Relaxed structures from a DFT study of vanadium on S's site in free-standing monolayer 2H-MoS2

They can include metastable forms and reference structures, such as a clean host or a free molecule. Learned potentials proposed many of the starting structures, and made any amorphous part.

A slab (Mo36S71V, charge +1, net moment 2 μB), relaxed in r2SCAN+rVV10:
108
Lattice="19.0338 0 0 -9.5169 16.4837 0 0 0 19" pbc="T T F"
S -0.007 1.833 7.697
S -1.592 4.642 7.749
S -7.884 15.54 7.75
S 15.815 1.825 7.77
S 3.161 1.859 7.81
S 1.6 4.564 7.81
S 0.009 7.352 7.838
S 7.898 15.54 7.771
S -4.736 15.571 7.838
S 4.74 15.563 7.84
S 6.338 1.849 7.871
S 9.513 1.847 7.883
S 12.686 1.855 7.869
S 4.759 4.585 7.873
S 7.925 4.587 7.889
S 11.093 4.588 7.884
S 14.259 4.587 7.852
S -3.183 7.343 7.85
S 3.18 7.32 7.871
S 6.344 7.326 7.889
S 9.51 7.328 7.889
S 12.68 7.332 7.876
S -4.761 10.077 7.867
S -1.584 10.086 7.859
S 1.596 10.082 7.868
S 4.765 10.071 7.884
S 7.929 10.069 7.884
S 11.099 10.071 7.876
S -6.34 12.812 7.85
S -3.165 12.825 7.859
S 0.007 12.83 7.867
S 3.178 12.822 7.87
S 6.358 12.815 7.869
S 9.511 12.811 7.852
S -1.579 15.581 7.868
S 1.585 15.581 7.87
Mo 0.019 0.004 9.226
Mo -1.578 2.77 9.225
Mo 15.872 0.012 9.349
Mo 1.505 2.705 9.325
Mo 3.155 0.014 9.352
Mo 6.34 0.01 9.415
Mo 9.518 0.011 9.431
Mo 12.699 0.014 9.415
Mo 4.727 2.751 9.417
Mo 7.92 2.754 9.44
Mo 11.106 2.757 9.439
Mo 14.301 2.763 9.402
Mo -3.165 5.49 9.383
Mo -0.001 5.48 9.352
Mo 3.155 5.474 9.417
Mo 6.335 5.495 9.444
Mo 9.513 5.499 9.447
Mo 12.69 5.5 9.431
Mo -4.758 8.245 9.423
Mo -1.585 8.244 9.403
Mo 1.588 8.241 9.415
Mo 4.754 8.237 9.441
Mo 7.928 8.244 9.447
Mo 11.101 8.246 9.439
Mo -6.346 10.996 9.423
Mo -3.171 10.995 9.418
Mo 0.004 10.994 9.42
Mo 3.177 10.994 9.431
Mo 6.35 10.995 9.439
Mo 9.517 10.996 9.431
Mo -4.761 13.744 9.403
Mo -1.585 13.745 9.42
Mo 1.593 13.746 9.425
Mo 4.771 13.746 9.416
Mo -7.935 13.753 9.383
Mo 7.952 13.759 9.402
S 3.062 1.819 10.919
S 15.988 1.825 10.938
S -1.535 4.506 10.891
S 1.515 4.498 10.919
S -0.003 7.298 10.941
S -4.789 15.588 10.941
S 4.79 15.592 10.946
S -7.972 15.656 10.891
S 7.983 15.69 10.938
S 6.313 1.833 10.98
S 9.515 1.837 10.992
S 12.72 1.845 10.972
S 4.731 4.568 10.985
S 7.921 4.58 11.002
S 11.109 4.585 10.997
S 14.3 4.585 10.961
S -3.159 7.31 10.959
S 3.153 7.306 10.98
S 6.336 7.326 11.002
S 9.517 7.332 11.003
S 12.696 7.332 10.988
S -4.755 10.081 10.977
S -1.584 10.07 10.969
S 1.584 10.071 10.978
S 4.757 10.077 10.993
S 7.934 10.084 10.997
S 11.107 10.085 10.988
S -6.356 12.849 10.959
S -3.179 12.832 10.969
S 0.002 12.828 10.976
S 3.184 12.834 10.979
S 6.367 12.849 10.972
S 9.53 12.847 10.962
S -1.594 15.576 10.978
S 1.599 15.58 10.979
V -0.6 1.491 11.303

A slab (Mo36S71V, charge +1), relaxed in r2SCAN+rVV10:
108
Lattice="19.0338 0 0 -9.5169 16.4837 0 0 0 19" pbc="T T F"
S -0.002 1.83 7.815
S 15.788 1.801 7.905
S -1.575 4.664 7.894
S -7.851 15.534 7.895
S 7.868 15.519 7.905
S 3.16 1.849 7.992
S 6.337 1.844 8.048
S 12.675 1.845 8.036
S 1.595 4.558 7.992
S 4.758 4.578 8.048
S 14.259 4.581 8.007
S -3.179 7.342 8.016
S 3.18 7.313 8.048
S 12.681 7.327 8.042
S 0.016 7.357 8.008
S -4.758 10.073 8.038
S -1.58 10.084 8.035
S 1.598 10.079 8.047
S 11.1 10.065 8.042
S -6.334 12.806 8.017
S -3.159 12.82 8.035
S 0.009 12.825 8.048
S 3.174 12.814 8.048
S 6.35 12.801 8.036
S 9.511 12.805 8.008
S 4.727 15.549 8.013
S -4.723 15.565 8.009
S -1.575 15.575 8.047
S 1.582 15.572 8.048
S 9.509 1.839 8.059
S 7.923 4.58 8.064
S 11.09 4.58 8.052
S 6.342 7.319 8.064
S 9.509 7.321 8.059
S 4.762 10.062 8.06
S 7.926 10.061 8.053
Mo 17.433 2.747 9.339
Mo 9.509 16.471 9.339
Mo 3.172 0.013 9.52
Mo 15.867 0.003 9.507
Mo 1.482 2.686 9.508
Mo -3.162 5.48 9.535
Mo 0.011 5.487 9.519
Mo -7.938 13.752 9.536
Mo 6.343 0.004 9.593
Mo 9.52 0.005 9.61
Mo 12.697 0.008 9.59
Mo 4.724 2.746 9.59
Mo 7.919 2.749 9.617
Mo 11.104 2.752 9.61
Mo 14.302 2.752 9.556
Mo 3.155 5.465 9.59
Mo 6.334 5.488 9.619
Mo 9.513 5.494 9.618
Mo 12.692 5.492 9.593
Mo -4.756 8.239 9.59
Mo -1.582 8.239 9.574
Mo 1.59 8.237 9.592
Mo 4.754 8.23 9.617
Mo 7.928 8.238 9.618
Mo 11.101 8.24 9.606
Mo -6.346 10.992 9.591
Mo -3.17 10.99 9.593
Mo 0.005 10.99 9.6
Mo 3.179 10.988 9.61
Mo 6.35 10.987 9.611
Mo 9.517 10.992 9.594
Mo -4.758 13.74 9.575
Mo -1.582 13.74 9.6
Mo 1.594 13.741 9.605
Mo 4.77 13.739 9.59
Mo 7.949 13.756 9.557
S -1.527 4.477 11.022
S -7.989 15.67 11.023
S 3.06 1.811 11.099
S 12.726 1.844 11.139
S 15.991 1.813 11.098
S 1.512 4.49 11.098
S 14.308 4.576 11.118
S -3.157 7.294 11.121
S -0.003 7.295 11.115
S -4.757 10.073 11.148
S -1.586 10.063 11.145
S -6.364 12.849 11.122
S -3.181 12.825 11.146
S 6.374 12.846 11.14
S 9.531 12.85 11.119
S -4.786 15.58 11.115
S 4.793 15.587 11.117
S 7.979 15.689 11.098
V -0.609 1.478 11.185
S 6.309 1.829 11.156
S 9.516 1.835 11.169
S 4.728 4.561 11.16
S 7.923 4.576 11.177
S 11.114 4.581 11.165
S 3.153 7.296 11.156
S 6.338 7.32 11.177
S 9.52 7.327 11.172
S 12.698 7.323 11.153
S 1.586 10.065 11.158
S 4.761 10.07 11.169
S 7.939 10.081 11.166
S 11.105 10.082 11.153
S 0.003 12.822 11.158
S 3.187 12.828 11.158
S -1.592 15.571 11.158
S 1.601 15.577 11.158

A slab (Mo36S71V, charge +1, net moment 4 μB), relaxed in r2SCAN+rVV10:
108
Lattice="19.0338 0 0 -9.5169 16.4837 0 0 0 19" pbc="T T F"
S -0.005 1.833 7.586
S 3.217 1.833 7.642
S 1.595 4.61 7.647
S 6.354 1.845 7.745
S 15.866 1.853 7.695
S -1.603 4.56 7.697
S 4.773 4.585 7.738
S -0.008 7.334 7.731
S 3.18 7.328 7.744
S 3.17 12.817 7.749
S 6.347 12.811 7.743
S 9.523 12.81 7.748
S -7.925 15.539 7.662
S 7.915 15.546 7.655
S -4.744 15.557 7.722
S 4.746 15.566 7.727
S 9.522 1.839 7.763
S 12.693 1.842 7.753
S 7.939 4.584 7.767
S 11.106 4.583 7.772
S 14.27 4.582 7.756
S -3.181 7.318 7.758
S 6.352 7.328 7.765
S 9.521 7.326 7.776
S 12.687 7.325 7.775
S -4.767 10.068 7.771
S -1.595 10.072 7.757
S 1.585 10.073 7.751
S 4.763 10.07 7.76
S 7.935 10.07 7.768
S 11.103 10.068 7.774
S -6.362 12.813 7.759
S -3.178 12.814 7.755
S -0.004 12.82 7.754
S -1.583 15.571 7.751
S 1.582 15.571 7.751
Mo -0.001 0.038 9.136
Mo 1.578 2.725 9.112
Mo 3.152 0.015 9.228
Mo 15.883 0.017 9.244
Mo -1.528 2.704 9.214
Mo -0.005 5.461 9.245
Mo 6.336 0.008 9.295
Mo 9.517 0.003 9.312
Mo 12.696 0.004 9.299
Mo 11.112 2.748 9.321
Mo 14.299 2.747 9.298
Mo 4.743 2.754 9.282
Mo 7.93 2.75 9.318
Mo 3.163 5.473 9.276
Mo 6.344 5.494 9.316
Mo 9.52 5.495 9.331
Mo 12.695 5.491 9.327
Mo 15.872 5.471 9.301
Mo -1.588 8.231 9.304
Mo 1.584 8.23 9.296
Mo 4.756 8.236 9.315
Mo 7.932 8.242 9.329
Mo 11.104 8.241 9.335
Mo 14.277 8.234 9.327
Mo -3.177 10.988 9.318
Mo -0.003 10.985 9.309
Mo 3.172 10.987 9.309
Mo 6.347 10.993 9.316
Mo 9.517 10.993 9.324
Mo 12.683 10.993 9.328
Mo -4.771 13.742 9.301
Mo -1.592 13.739 9.308
Mo 1.586 13.738 9.306
Mo 4.764 13.741 9.294
Mo 7.941 13.753 9.28
Mo 11.083 13.758 9.299
S 3.059 1.824 10.798
S 15.956 1.819 10.811
S -1.531 4.493 10.809
S 1.529 4.466 10.773
S 4.739 4.572 10.849
S 0.001 7.283 10.833
S -4.794 15.593 10.825
S 4.791 15.585 10.83
S -7.982 15.698 10.821
S 7.983 15.663 10.778
S 6.32 1.835 10.853
S 9.519 1.83 10.873
S 12.717 1.828 10.863
S 7.925 4.576 10.88
S 11.11 4.573 10.885
S 14.296 4.564 10.868
S -3.157 7.301 10.867
S 3.157 7.295 10.851
S 6.337 7.323 10.877
S 9.516 7.325 10.89
S 12.696 7.321 10.888
S -4.757 10.073 10.88
S -1.585 10.063 10.866
S 1.584 10.061 10.86
S 4.755 10.073 10.869
S 7.927 10.08 10.88
S 11.1 10.08 10.888
S -6.362 12.847 10.863
S -3.184 12.83 10.864
S -0.002 12.821 10.862
S 3.179 12.827 10.858
S 6.358 12.847 10.852
S 9.506 12.844 10.859
S -1.598 15.574 10.86
S 1.594 15.57 10.861
V 0.627 1.508 11.414

A slab (Mo36S71V, charge +1, net moment 2 μB), relaxed in HSE06:
108
Lattice="18.902 0 0 -9.451 16.3696 0 0 0 19" pbc="T T F"
S 0 1.827 7.664
S 3.199 1.801 7.706
S 15.705 1.803 7.709
S -1.589 4.584 7.734
S 1.589 4.59 7.727
S 6.314 1.822 7.798
S 9.451 1.822 7.813
S 12.588 1.823 7.798
S 4.737 4.559 7.802
S 7.881 4.555 7.822
S 11.023 4.555 7.823
S 14.168 4.56 7.806
S -3.166 7.267 7.822
S -0.001 7.29 7.796
S 3.166 7.27 7.817
S 6.309 7.283 7.83
S 9.452 7.284 7.836
S 12.595 7.282 7.832
S -4.735 10.002 7.832
S -1.582 9.999 7.819
S 1.581 10 7.818
S 4.736 10.003 7.829
S 7.881 10.008 7.836
S 11.022 10.007 7.837
S -6.315 12.732 7.821
S -3.154 12.722 7.815
S -0.001 12.723 7.814
S 3.153 12.722 7.813
S 6.316 12.733 7.819
S 9.452 12.733 7.823
S -4.715 15.444 7.788
S 4.715 15.445 7.786
S -7.905 15.461 7.765
S -1.572 15.455 7.806
S 1.57 15.455 7.805
S 7.905 15.461 7.764
Mo 1.592 2.712 9.18
Mo 17.314 2.705 9.188
Mo 3.133 0.011 9.298
Mo 6.297 0.002 9.343
Mo 12.604 0.001 9.342
Mo 15.767 0.012 9.297
Mo -0.002 0.09 9.276
Mo 4.717 2.727 9.328
Mo 14.185 2.726 9.329
Mo 0 5.44 9.301
Mo 3.151 5.433 9.345
Mo 9.451 -0.001 9.356
Mo 7.874 2.729 9.362
Mo 11.028 2.729 9.362
Mo 15.754 5.43 9.351
Mo 6.302 5.457 9.369
Mo 9.452 5.459 9.377
Mo 12.601 5.456 9.372
Mo -1.578 8.172 9.36
Mo 1.578 8.172 9.357
Mo 4.729 8.182 9.377
Mo 7.878 8.189 9.385
Mo 11.025 8.189 9.386
Mo 14.174 8.18 9.38
Mo -6.307 10.922 9.381
Mo -3.154 10.909 9.371
Mo 0 10.905 9.364
Mo 3.154 10.91 9.369
Mo 6.308 10.922 9.378
Mo 9.451 10.924 9.384
Mo -4.732 13.644 9.356
Mo -1.577 13.638 9.359
Mo 1.577 13.638 9.358
Mo 4.732 13.644 9.354
Mo -7.89 13.668 9.36
Mo 7.89 13.668 9.359
S 3.068 1.813 10.834
S 15.828 1.81 10.835
S 6.28 1.817 10.892
S 9.451 1.815 10.908
S 12.621 1.816 10.893
S -1.51 4.448 10.878
S 1.517 4.457 10.873
S 4.72 4.527 10.895
S 7.874 4.541 10.918
S 11.028 4.54 10.919
S 14.182 4.525 10.899
S -3.143 7.249 10.909
S 0.001 7.241 10.883
S 3.145 7.25 10.905
S 6.299 7.271 10.927
S 9.451 7.275 10.933
S 12.603 7.27 10.93
S -4.726 10.006 10.925
S -1.574 9.992 10.912
S 1.575 9.991 10.911
S 4.727 10.007 10.922
S 7.876 10.013 10.932
S 11.026 10.013 10.934
S -3.155 12.738 10.909
S 0 12.73 10.907
S 3.156 12.737 10.907
S -6.311 12.76 10.913
S 6.311 12.76 10.911
S 9.451 12.76 10.92
S -4.751 15.478 10.875
S -1.583 15.463 10.9
S 1.582 15.462 10.899
S 4.75 15.477 10.874
S -7.91 15.559 10.858
S 7.908 15.558 10.858
V 0.023 2.505 11.336

A slab (Mo36S71V, charge +1), relaxed in HSE06:
108
Lattice="18.902 0 0 -9.451 16.3696 0 0 0 19" pbc="T T F"
S -0.003 1.817 7.806
S 15.684 1.797 7.884
S -1.57 4.621 7.873
S -7.809 15.427 7.872
S 7.823 15.412 7.883
S 3.133 1.839 7.965
S 6.291 1.831 8.018
S 9.443 1.827 8.029
S 12.589 1.832 8.008
S 1.584 4.522 7.965
S 4.724 4.546 8.019
S 7.868 4.548 8.034
S 11.013 4.548 8.024
S 14.159 4.549 7.984
S -3.158 7.289 7.987
S 0.013 7.302 7.979
S 3.157 7.261 8.018
S 6.298 7.268 8.034
S 9.442 7.27 8.03
S 12.592 7.275 8.013
S -4.727 10.003 8.007
S -1.571 10.013 8.003
S 1.586 10.008 8.015
S 4.728 9.992 8.029
S 7.87 9.991 8.023
S 11.022 9.995 8.013
S -6.293 12.718 7.987
S -3.14 12.731 8.003
S 0.007 12.736 8.015
S 3.153 12.726 8.017
S 6.306 12.714 8.008
S 9.445 12.715 7.984
S 4.7 15.445 7.987
S -4.695 15.458 7.979
S -1.566 15.467 8.015
S 1.571 15.465 8.017
Mo 17.314 2.727 9.324
Mo 9.444 16.358 9.323
Mo 3.145 0.012 9.483
Mo 15.765 0.007 9.474
Mo 1.474 2.669 9.478
Mo 14.201 2.734 9.525
Mo -3.142 5.443 9.504
Mo 0.008 5.446 9.484
Mo -1.573 8.181 9.536
Mo -4.727 13.645 9.536
Mo -7.883 13.655 9.504
Mo 7.893 13.659 9.524
Mo 6.297 0.004 9.553
Mo 9.453 0.005 9.57
Mo 12.609 0.008 9.552
Mo 4.691 2.728 9.554
Mo 7.863 2.73 9.578
Mo 11.027 2.732 9.573
Mo 3.133 5.427 9.554
Mo 6.29 5.45 9.582
Mo 9.446 5.455 9.581
Mo 12.603 5.455 9.558
Mo -4.725 8.182 9.553
Mo 1.577 8.18 9.553
Mo 4.721 8.173 9.578
Mo 7.873 8.181 9.581
Mo 11.023 8.183 9.569
Mo -6.303 10.915 9.553
Mo -3.15 10.913 9.553
Mo 0.004 10.913 9.559
Mo 3.155 10.912 9.57
Mo 6.305 10.911 9.572
Mo 9.45 10.915 9.558
Mo -1.573 13.644 9.559
Mo 1.582 13.645 9.565
Mo 4.737 13.644 9.552
S -1.519 4.456 10.988
S -7.928 15.555 10.987
S 3.043 1.796 11.055
S 6.266 1.815 11.11
S 9.448 1.821 11.122
S 12.634 1.829 11.096
S 15.873 1.803 11.057
S 1.502 4.465 11.055
S 4.696 4.53 11.116
S 7.867 4.543 11.131
S 11.035 4.549 11.121
S 14.205 4.546 11.077
S -3.137 7.247 11.078
S -0.004 7.245 11.069
S 3.13 7.247 11.11
S 6.293 7.27 11.131
S 9.453 7.276 11.127
S 12.609 7.273 11.108
S -4.725 10.004 11.101
S -1.576 9.994 11.097
S 1.574 9.996 11.109
S 4.726 10 11.122
S 7.882 10.01 11.12
S 11.028 10.011 11.108
S -3.159 12.736 11.097
S 0.002 12.733 11.109
S 3.163 12.739 11.111
S -6.318 12.758 11.078
S 6.326 12.755 11.095
S 9.465 12.757 11.077
S -4.754 15.472 11.069
S -1.583 15.463 11.109
S 1.588 15.467 11.111
S 4.761 15.48 11.07
S 7.923 15.572 11.055
V -0.588 1.478 11.194

A slab (Mo36S71V, charge +1, net moment 4 μB), relaxed in HSE06:
108
Lattice="18.902 0 0 -9.451 16.3696 0 0 0 19" pbc="T T F"
S -0.001 1.821 7.587
S 3.193 1.823 7.634
S 1.587 4.574 7.636
S 7.866 15.439 7.644
S 6.31 1.831 7.728
S 9.457 1.826 7.743
S 12.607 1.829 7.733
S 15.761 1.842 7.681
S -1.591 4.522 7.686
S 14.174 4.549 7.739
S 4.742 4.553 7.721
S 7.886 4.552 7.746
S -3.158 7.264 7.739
S -0.007 7.281 7.712
S 3.159 7.277 7.722
S 6.31 7.277 7.743
S -1.584 10.001 7.735
S 1.574 10.003 7.728
S 4.731 10 7.736
S 7.882 10 7.746
S -6.318 12.727 7.742
S -3.157 12.726 7.736
S -0.005 12.731 7.732
S 3.148 12.728 7.726
S 6.304 12.722 7.722
S 9.459 12.722 7.731
S -7.876 15.437 7.655
S -4.715 15.451 7.709
S -1.573 15.463 7.731
S 1.571 15.464 7.729
S 4.714 15.458 7.706
S 11.031 4.551 7.751
S 9.457 7.275 7.755
S 12.601 7.273 7.755
S -4.733 9.998 7.751
S 11.028 9.999 7.753
Mo -0.01 0.038 9.127
Mo 1.573 2.711 9.105
Mo 3.128 0.017 9.21
Mo 15.773 0.014 9.219
Mo -1.519 2.681 9.198
Mo -0.003 5.423 9.222
Mo 6.293 0.007 9.269
Mo 9.451 0.002 9.283
Mo 12.608 0.003 9.27
Mo 4.714 2.735 9.26
Mo 7.876 2.731 9.29
Mo 11.036 2.729 9.293
Mo 14.201 2.727 9.274
Mo 3.145 5.44 9.25
Mo 15.763 5.432 9.277
Mo 6.302 5.456 9.288
Mo 9.455 5.456 9.302
Mo 12.608 5.453 9.3
Mo -4.722 8.176 9.299
Mo -1.576 8.173 9.276
Mo 1.575 8.173 9.267
Mo 4.725 8.18 9.284
Mo 7.878 8.185 9.298
Mo 11.029 8.184 9.306
Mo -3.154 10.911 9.289
Mo -0.002 10.909 9.278
Mo 3.151 10.911 9.277
Mo 6.304 10.916 9.285
Mo 9.452 10.916 9.296
Mo 12.596 10.917 9.3
Mo -4.738 13.647 9.276
Mo -1.581 13.643 9.28
Mo 1.575 13.642 9.275
Mo 4.731 13.644 9.264
Mo 7.884 13.655 9.255
Mo 11.006 13.663 9.276
S 1.528 4.452 10.746
S 3.051 1.815 10.768
S 6.281 1.822 10.82
S 9.455 1.816 10.836
S 12.627 1.813 10.827
S 15.839 1.801 10.782
S -1.519 4.465 10.78
S 4.71 4.545 10.815
S 7.873 4.545 10.843
S 11.033 4.541 10.848
S 14.196 4.533 10.836
S 0.003 7.235 10.797
S -3.134 7.251 10.832
S 3.138 7.251 10.814
S 6.295 7.274 10.839
S -4.723 10.003 10.843
S -1.572 9.994 10.828
S 1.574 9.992 10.821
S 4.723 10.004 10.83
S 7.872 10.01 10.842
S -3.159 12.74 10.828
S -0.001 12.732 10.824
S 3.157 12.736 10.819
S -6.316 12.756 10.83
S 6.31 12.754 10.815
S 9.439 12.751 10.826
S -4.759 15.484 10.794
S -1.585 15.465 10.824
S 1.583 15.461 10.823
S 4.755 15.474 10.794
S 7.915 15.542 10.751
S -7.926 15.581 10.789
S 9.451 7.275 10.851
S 12.608 7.27 10.851
S 11.024 10.009 10.851
V 0.565 1.532 11.413

A slab (Mo36S71V, charge +1, net moment 2 μB), relaxed in HSE06:
108
Lattice="18.902 0 0 -9.451 16.3696 0 0 0 19" pbc="T T F"
S 0.007 1.815 7.663
S 3.191 1.812 7.731
S 1.584 4.597 7.707
S -7.849 15.429 7.73
S 7.837 15.428 7.707
S 6.302 1.837 7.819
S 9.455 1.829 7.831
S 12.609 1.832 7.82
S 15.766 1.845 7.765
S -1.59 4.522 7.765
S 11.032 4.55 7.836
S 14.177 4.547 7.824
S 4.741 4.55 7.804
S 7.885 4.55 7.831
S -3.158 7.263 7.82
S -0.009 7.293 7.787
S 3.16 7.286 7.798
S 6.309 7.276 7.822
S 9.458 7.272 7.836
S 12.602 7.27 7.836
S -4.732 9.996 7.831
S -1.586 10.007 7.814
S 1.572 10.011 7.805
S 4.728 10.003 7.813
S 7.88 9.996 7.822
S 11.028 9.995 7.831
S -6.315 12.722 7.819
S -3.157 12.729 7.818
S -0.008 12.737 7.814
S 3.143 12.732 7.805
S 6.297 12.719 7.798
S 9.456 12.717 7.804
S -4.713 15.454 7.795
S -1.576 15.468 7.818
S 1.568 15.468 7.814
S 4.706 15.46 7.787
Mo 1.564 2.751 9.184
Mo 9.426 16.367 9.183
Mo 3.135 0.009 9.301
Mo 15.769 0.009 9.298
Mo -1.498 2.684 9.276
Mo 4.703 2.74 9.348
Mo 0.001 5.437 9.297
Mo 3.144 5.451 9.328
Mo 1.574 8.182 9.343
Mo 4.728 13.644 9.343
Mo 7.878 13.65 9.328
Mo 11.005 13.655 9.347
Mo 6.29 0.009 9.358
Mo 9.449 0.005 9.37
Mo 12.606 0.005 9.355
Mo 7.873 2.733 9.379
Mo 11.037 2.73 9.38
Mo 14.207 2.728 9.36
Mo -3.135 5.431 9.36
Mo 6.3 5.458 9.371
Mo 9.455 5.456 9.386
Mo 12.61 5.452 9.384
Mo -4.722 8.175 9.379
Mo -1.577 8.179 9.354
Mo 4.725 8.184 9.362
Mo 7.878 8.184 9.377
Mo 11.029 8.182 9.386
Mo -3.155 10.913 9.37
Mo -0.004 10.913 9.358
Mo 3.149 10.914 9.356
Mo 6.301 10.915 9.362
Mo 9.45 10.913 9.37
Mo 12.596 10.913 9.378
Mo -4.738 13.646 9.358
Mo -1.583 13.646 9.364
Mo 1.573 13.645 9.358
S 1.528 4.484 10.834
S 7.908 15.533 10.834
S 3.037 1.813 10.876
S 6.274 1.827 10.907
S 9.454 1.819 10.924
S 12.63 1.814 10.912
S 15.853 1.799 10.858
S -1.507 4.47 10.858
S 7.871 4.549 10.928
S 11.034 4.543 10.933
S 14.201 4.534 10.92
S 4.704 4.553 10.897
S 0.003 7.246 10.874
S -3.132 7.253 10.912
S 3.138 7.26 10.892
S 6.294 7.277 10.919
S 9.45 7.276 10.932
S 12.609 7.271 10.933
S -4.724 10.002 10.923
S -1.573 9.997 10.908
S 1.573 9.997 10.899
S 4.721 10.006 10.907
S 7.871 10.009 10.918
S 11.022 10.008 10.928
S -3.161 12.739 10.911
S -0.002 12.734 10.907
S 3.156 12.738 10.9
S 9.435 12.748 10.896
S -6.321 12.751 10.906
S 6.308 12.751 10.892
S -4.755 15.478 10.883
S -1.586 15.467 10.912
S 1.582 15.462 10.908
S 4.753 15.473 10.874
S -7.927 15.561 10.875
V 0.593 1.474 11.337

A slab (Mo36S71V, net moment 1 μB), relaxed in HSE06:
108
Lattice="18.902 0 0 -9.451 16.3696 0 0 0 19" pbc="T T F"
S -0.001 1.819 7.72
S 3.161 1.823 7.844
S 15.687 1.798 7.786
S -1.573 4.613 7.789
S 1.585 4.554 7.845
S -7.817 15.428 7.788
S 7.824 15.414 7.785
S 6.3 1.827 7.913
S 9.447 1.825 7.928
S 12.59 1.83 7.907
S 4.729 4.549 7.912
S 7.873 4.548 7.933
S 11.018 4.548 7.926
S 14.163 4.549 7.891
S -3.158 7.288 7.893
S 0.009 7.304 7.88
S 3.157 7.271 7.913
S 6.3 7.272 7.933
S 9.446 7.272 7.933
S 12.595 7.275 7.92
S -4.727 10.003 7.913
S -1.573 10.013 7.906
S 1.582 10.009 7.913
S 4.728 9.997 7.927
S 7.873 9.995 7.926
S 11.023 9.997 7.919
S -6.293 12.719 7.892
S -3.142 12.729 7.906
S 0.003 12.734 7.914
S 3.147 12.724 7.912
S 6.304 12.716 7.906
S 9.446 12.719 7.89
S 4.692 15.441 7.874
S -4.697 15.454 7.88
S -1.567 15.463 7.913
S 1.566 15.462 7.913
Mo 17.314 2.718 9.234
Mo 9.436 16.363 9.232
Mo 1.518 2.695 9.34
Mo 3.149 0.009 9.385
Mo 12.604 0.003 9.446
Mo 15.754 0.001 9.365
Mo 4.7 2.726 9.443
Mo 14.2 2.728 9.426
Mo -3.141 5.446 9.411
Mo 3.136 5.436 9.443
Mo 0.007 5.451 9.385
Mo -1.573 8.184 9.44
Mo -4.726 13.643 9.44
Mo 4.73 13.642 9.445
Mo -7.88 13.654 9.41
Mo 7.887 13.661 9.425
Mo 6.299 0.001 9.451
Mo 9.451 0.002 9.468
Mo 7.867 2.728 9.475
Mo 11.029 2.73 9.472
Mo 6.293 5.452 9.477
Mo 9.449 5.455 9.482
Mo 12.605 5.453 9.463
Mo -4.723 8.182 9.459
Mo 1.576 8.183 9.451
Mo 4.721 8.178 9.475
Mo 7.874 8.183 9.481
Mo 11.025 8.184 9.473
Mo -6.302 10.916 9.458
Mo -3.149 10.914 9.457
Mo 0.002 10.913 9.46
Mo 3.152 10.912 9.467
Mo 6.303 10.914 9.471
Mo 9.45 10.917 9.462
Mo -1.574 13.643 9.46
Mo 1.578 13.643 9.462
S 3.048 1.804 10.946
S 15.88 1.799 10.937
S -1.522 4.456 10.895
S 1.512 4.466 10.946
S -7.929 15.552 10.895
S 7.923 15.58 10.937
S 6.269 1.815 11.004
S 9.45 1.818 11.019
S 12.635 1.821 10.994
S 4.697 4.53 11.004
S 7.867 4.542 11.027
S 11.036 4.545 11.021
S 14.208 4.539 10.98
S -3.135 7.249 10.984
S -0.003 7.247 10.97
S 3.131 7.25 11.004
S 6.292 7.27 11.027
S 9.453 7.276 11.028
S 12.611 7.272 11.013
S -4.724 10.005 11.006
S -1.575 9.995 11
S 1.573 9.997 11.008
S 4.724 10.003 11.019
S 7.879 10.013 11.021
S 11.028 10.013 11.012
S -3.158 12.737 11
S 0.001 12.732 11.008
S 3.16 12.739 11.007
S -6.316 12.758 10.983
S 6.32 12.759 10.993
S 9.459 12.762 10.979
S -4.752 15.472 10.97
S -1.583 15.462 11.008
S 1.586 15.465 11.007
S 4.756 15.477 10.962
V -0.427 1.569 11.28
